Relaxed surfaces of PtBaSe2O6 (C2/m)

Miller indices refer to the conventional cell with roughly a = 8.1 Å, b = 5.3 Å, c = 8.0 Å, beta = 91.5°. A slab's termination, or an adsorbate's site, needn't be the most stable one. Unless it was free, the lattice is the bulk crystal's, which may come from another functional.

A (100) slab (3 Ba, 18 O, 3 Pt and 6 Se atoms), relaxed in r2SCAN:
30
Lattice="5.2982 0 0 0 7.9964 0 0 0 26.7029" pbc="T T F"
O 2.649 4.428 8.058
Se 2.649 6.078 8.216
O 1.334 1.257 9.085
O 3.964 1.257 9.085
Pt 0 7.745 9.191
Ba 0 3.695 9.349
O 1.326 6.234 9.345
O 3.972 6.234 9.345
Se 2.649 1.191 10.225
O 2.649 2.792 10.722
O 0 4.453 11.928
Se 0 6.083 12.327
O 1.308 1.083 13.229
O 3.99 1.083 13.229
Ba 2.649 3.578 13.351
Pt 2.649 7.576 13.351
O 1.308 6.073 13.473
O 3.99 6.073 13.473
Se 0 1.072 14.376
O 0 2.702 14.774
O 2.649 4.364 15.981
Se 2.649 5.964 16.478
O 1.326 0.922 17.358
O 3.972 0.922 17.358
Ba 0 3.46 17.354
Pt 0 7.407 17.512
O 1.334 5.898 17.618
O 3.964 5.898 17.618
Se 2.649 1.078 18.487
O 2.649 2.727 18.645

A (11-2) slab (4 Ba, 24 O, 4 Pt and 8 Se atoms), relaxed in r2SCAN:
40
Lattice="4.8571 0 0 -1.1531 11.8365 0 0 0 26.9078" pbc="T T F"
O 1.995 1.823 7.933
Se 0.468 2.375 8.276
O 3.854 7.207 8.46
O -0.757 9.881 8.668
Pt -0.205 5.479 9.012
Ba 1.559 11.425 9.14
O 0.802 3.745 9.356
O -0.041 1.249 9.46
Se 3.949 8.516 9.612
O 2.234 8.634 9.977
O 4.034 5.104 10.825
Se 2.346 5.53 11.212
O 0.861 10.34 11.57
O 2.458 1.05 11.654
Ba -0.107 2.615 11.888
Pt 1.77 8.575 11.933
O 2.089 4.295 12.299
O 2.674 6.815 12.332
Se 1.027 11.63 12.731
O 0.483 0.055 13.016
O 1.253 8.506 13.892
Se -0.443 8.767 14.177
O 3.92 1.746 14.576
O -0.352 4.266 14.609
Ba 1.844 5.945 15.02
Pt 3.671 11.822 14.975
O -0.722 7.511 15.254
O -0.278 10.057 15.337
Se 4.248 3.03 15.695
O 2.56 3.457 16.083
O 3.207 11.763 16.93
Se 2.645 0.044 17.296
O 1.777 7.312 17.448
O 0.935 4.815 17.552
Ba 3.881 8.972 17.768
Pt 1.941 3.081 17.896
O 1.341 10.516 18.24
O 2.74 1.354 18.448
Se 1.269 6.186 18.632
O -0.259 6.738 18.975

A (20-1) slab (6 Ba, 36 O, 6 Pt and 12 Se atoms), relaxed in r2SCAN with the first 22 atoms held:
60
Lattice="9.2353 0 0 3.0395 10.1511 0 0 0 26.832" pbc="T T F"
Ba 5.834 1.018 11.577
Ba 7.354 6.094 11.577
O 3.258 0.393 12.579
O 4.026 2.956 12.579
O 4.778 5.469 12.579
O 5.545 8.032 12.579
Se 9.19 0.014 13.235
O 6.469 3.594 13.202
Se 10.71 5.089 13.235
O 7.989 8.669 13.202
Pt 2.433 2.037 13.416
Pt 3.953 7.112 13.416
O 7.632 0.48 13.63
Se 4.911 4.06 13.597
O 9.152 5.556 13.63
Se 6.431 9.136 13.597
O 0.84 1.117 14.253
O 1.608 3.68 14.253
O 2.36 6.193 14.253
O 3.128 8.756 14.253
Ba 8.267 3.055 15.255
Ba 9.787 8.131 15.255
Ba 6.133 9.014 8.354
O 2.385 3.198 8.84
O 3.548 8.321 8.843
O 1.439 0.782 8.909
O 3.314 5.713 8.918
Se 9.819 7.876 9.346
O 3.884 1.117 9.583
Se 8.142 3.033 9.554
Pt 1.628 4.884 9.631
O 8.168 8.049 9.608
O 5.541 6.874 9.663
Pt 12.092 10.042 9.657
Se 2.412 1.877 9.915
Se 3.885 6.948 9.941
O 6.692 3.504 10.185
O 10.369 9.206 10.307
O 9.183 4.107 10.442
O 8.376 1.575 10.513
O 10.172 6.607 10.459
O 7.245 7.574 16.319
O 5.449 2.542 16.373
O 6.438 5.042 16.39
O 8.292 10.094 16.525
O 8.93 5.645 16.647
Se 2.501 2.201 16.891
Se 3.974 7.272 16.917
O 7.453 1.1 17.224
O 0.845 2.275 17.169
Pt 4.758 4.265 17.201
O 2.502 8.032 17.249
Pt 6.569 9.258 17.175
Se 7.479 6.116 17.278
Se 5.803 1.273 17.486
O 3.072 3.436 17.914
O 4.947 8.367 17.923
O 2.838 0.828 17.989
O 4.001 5.951 17.992
Ba 0.253 0.135 18.478

A (001) slab (4 Ba, 24 O, 4 Pt and 8 Se atoms), relaxed in r2SCAN with the first 18 atoms held:
40
Lattice="4.8571 0 0 0.9224 8.8816 0 0 0 31.7833" pbc="T T F"
O 0.319 1.388 13.395
Se 1.996 1.862 13.439
O 1.749 3.587 13.395
O 3.209 5.829 13.395
Se 4.886 6.303 13.439
O 4.639 8.028 13.395
O 2.282 1.676 15.077
O 5.172 6.116 15.077
Ba 4.511 0.225 15.892
Ba 2.544 4.666 15.892
O 4.773 3.216 16.706
O 2.805 7.656 16.706
Se 5.059 3.029 18.345
Se 3.091 7.47 18.345
O 0.448 1.305 18.389
O 1.878 3.503 18.389
O 3.338 5.745 18.389
O 4.768 7.944 18.389
Ba 4.787 0.016 8.328
O 0.672 2.512 8.422
O 3.194 7.72 8.756
Se 0.659 2.829 10.065
O 3.529 5.574 10.316
O 2.284 3.245 10.402
Se 3.381 7.263 10.395
O 0.804 1.099 10.499
O 5.1 7.646 10.518
Pt 4.67 0.128 11.939
Pt 2.684 4.566 11.872
Pt 2.384 4.763 19.844
Pt 4.371 0.325 19.911
O 1.394 3.793 21.284
O 2.877 6.126 21.265
O 4.77 1.647 21.381
Se 4.596 6.51 21.388
O 4.448 8.199 21.467
Se 1.539 2.062 21.718
O 4.783 6.053 23.027
O 1.526 2.379 23.361
Ba 2.267 4.876 23.456

A (021) slab (5 Ba, 30 O, 5 Pt and 10 Se atoms), relaxed in r2SCAN with the first 16 atoms held:
50
Lattice="8.1421 0 0 3.7957 8.4193 0 0 0 27.8873" pbc="T T F"
Se 2.863 6.121 11.958
Pt 7.867 7.586 12.444
Se 0.933 0.631 12.929
O 8.081 5.742 13.242
O 4.01 5.75 13.217
O 1.274 2.186 13.445
Ba 3.933 2.959 13.701
O 6.593 3.733 13.957
O 3.856 0.168 14.185
O 7.927 0.177 14.16
Se 6.934 5.288 14.473
Pt 3.796 6.752 14.958
Se 8.8 8.217 15.444
O 8.081 4.917 15.731
O 4.01 4.908 15.756
O 5.345 1.352 15.959
O 2.395 2.978 7.211
Se 2.373 1.596 8.058
O 4.664 7.562 8.283
Ba 3.8 5.07 8.627
O 9.25 5.566 8.664
O 0.998 1.77 9.087
Se 7.849 6.38 9.072
O 6.693 5.164 9.229
O 3.747 2.253 9.269
Pt 4.281 8.413 9.888
Se 4.882 1.438 10.392
O 3.992 6.608 10.723
O 8.349 6.585 10.78
O 5.504 2.812 11.055
Ba 8.091 3.762 11.186
O 2.616 4.555 11.428
O 3.731 0.966 11.584
O 8.018 0.972 11.588
O 2.346 2.953 15.969
Ba 7.943 2.177 16.11
O 3.485 7.725 16.734
O 7.696 7.747 16.684
Se 2.764 4.315 16.826
Pt 7.638 5.897 17.506
Se 4.902 7.703 17.803
O 1.328 0.934 18.052
O 3.693 3.544 18.094
O 7.261 4.119 18.298
Ba 3.984 0.994 18.77
Pt 4.223 5.293 19.005
O 7.349 6.797 19.112
O 4.219 7.248 19.353
Se 6.176 4.19 19.695
O 5.81 2.577 19.81

A (112) slab (4 Ba, 24 O, 4 Pt and 8 Se atoms), relaxed in r2SCAN with the first 16 atoms held:
40
Lattice="4.8571 0 0 0.6916 12.0598 0 0 0 27.3711" pbc="T T F"
O 1.187 0.162 11.912
Pt 1.737 2.083 12.214
Se 3.963 4.387 12.235
Ba 4.511 8.112 12.214
Se 5.059 11.838 12.193
O 2.286 4.003 12.516
O 5.305 10.575 13.369
O 4.249 5.333 13.586
O 1.883 7.566 13.786
O 0.827 2.324 14.002
O 3.846 8.896 14.855
Se 2.169 8.512 15.136
Se 1.074 1.061 15.178
Ba 1.621 4.787 15.157
Pt 4.396 10.817 15.157
O 4.254 0.677 15.459
O 2.904 1.366 8.057
O 1.582 9.149 8.271
Se 2.732 2.696 9.015
O 4.357 3.368 9.048
Se 1.847 7.812 9.228
Pt 4.642 5.309 9.377
Ba 2.519 11.267 9.419
O 5.039 7.289 9.558
O 2.785 1.811 10.539
O 2.206 8.541 10.731
O 4.789 10.882 10.836
O 3.696 5.673 11.041
O 2.437 7.227 16.33
O 1.343 2.017 16.535
O 3.926 4.358 16.64
O 3.347 11.088 16.832
O 1.093 5.61 17.813
Ba 3.613 1.633 17.952
Pt 1.49 7.59 17.994
Se 4.285 5.087 18.143
O 1.776 9.531 18.323
Se 3.4 10.203 18.356
O 4.55 3.75 19.1
O 3.228 11.533 19.314

A (10-1) slab (4 Ba, 24 O, 4 Pt and 8 Se atoms), relaxed in r2SCAN:
40
Lattice="5.2982 0 0 0 11.2139 0 0 0 27.1509" pbc="T T F"
O 1.348 0.992 8.028
O 3.951 0.992 8.028
O 2.649 3.301 8.184
Se 2.649 1.766 8.863
Pt 0 0.071 9.167
Ba 2.649 5.423 9.444
Se 2.649 9.524 9.48
O 2.649 8.011 10.242
O 1.346 10.266 10.333
O 3.953 10.266 10.333
O 0 5.929 10.696
O 1.309 3.736 11.074
O 3.989 3.736 11.074
Se 0 4.629 11.777
Ba 0 8.532 12.001
Pt 2.649 2.811 12.263
Se 0 1.069 12.627
O 1.304 1.889 13.45
O 3.994 1.889 13.45
O 0 10.855 13.5
O 1.345 6.679 13.701
O 3.953 6.679 13.701
O 2.649 8.926 13.651
Se 2.649 7.499 14.524
Pt 0 5.757 14.888
Ba 2.649 0.036 15.15
Se 2.649 3.939 15.373
O 1.34 4.831 16.077
O 3.958 4.831 16.077
O 2.649 2.639 16.455
O 1.303 9.516 16.818
O 3.995 9.516 16.818
O 0 0.557 16.909
Ba 0 3.145 17.707
Se 0 10.257 17.671
Pt 2.649 8.496 17.984
Se 0 6.802 18.288
O 0 5.267 18.967
O 1.301 7.576 19.123
O 3.997 7.576 19.123
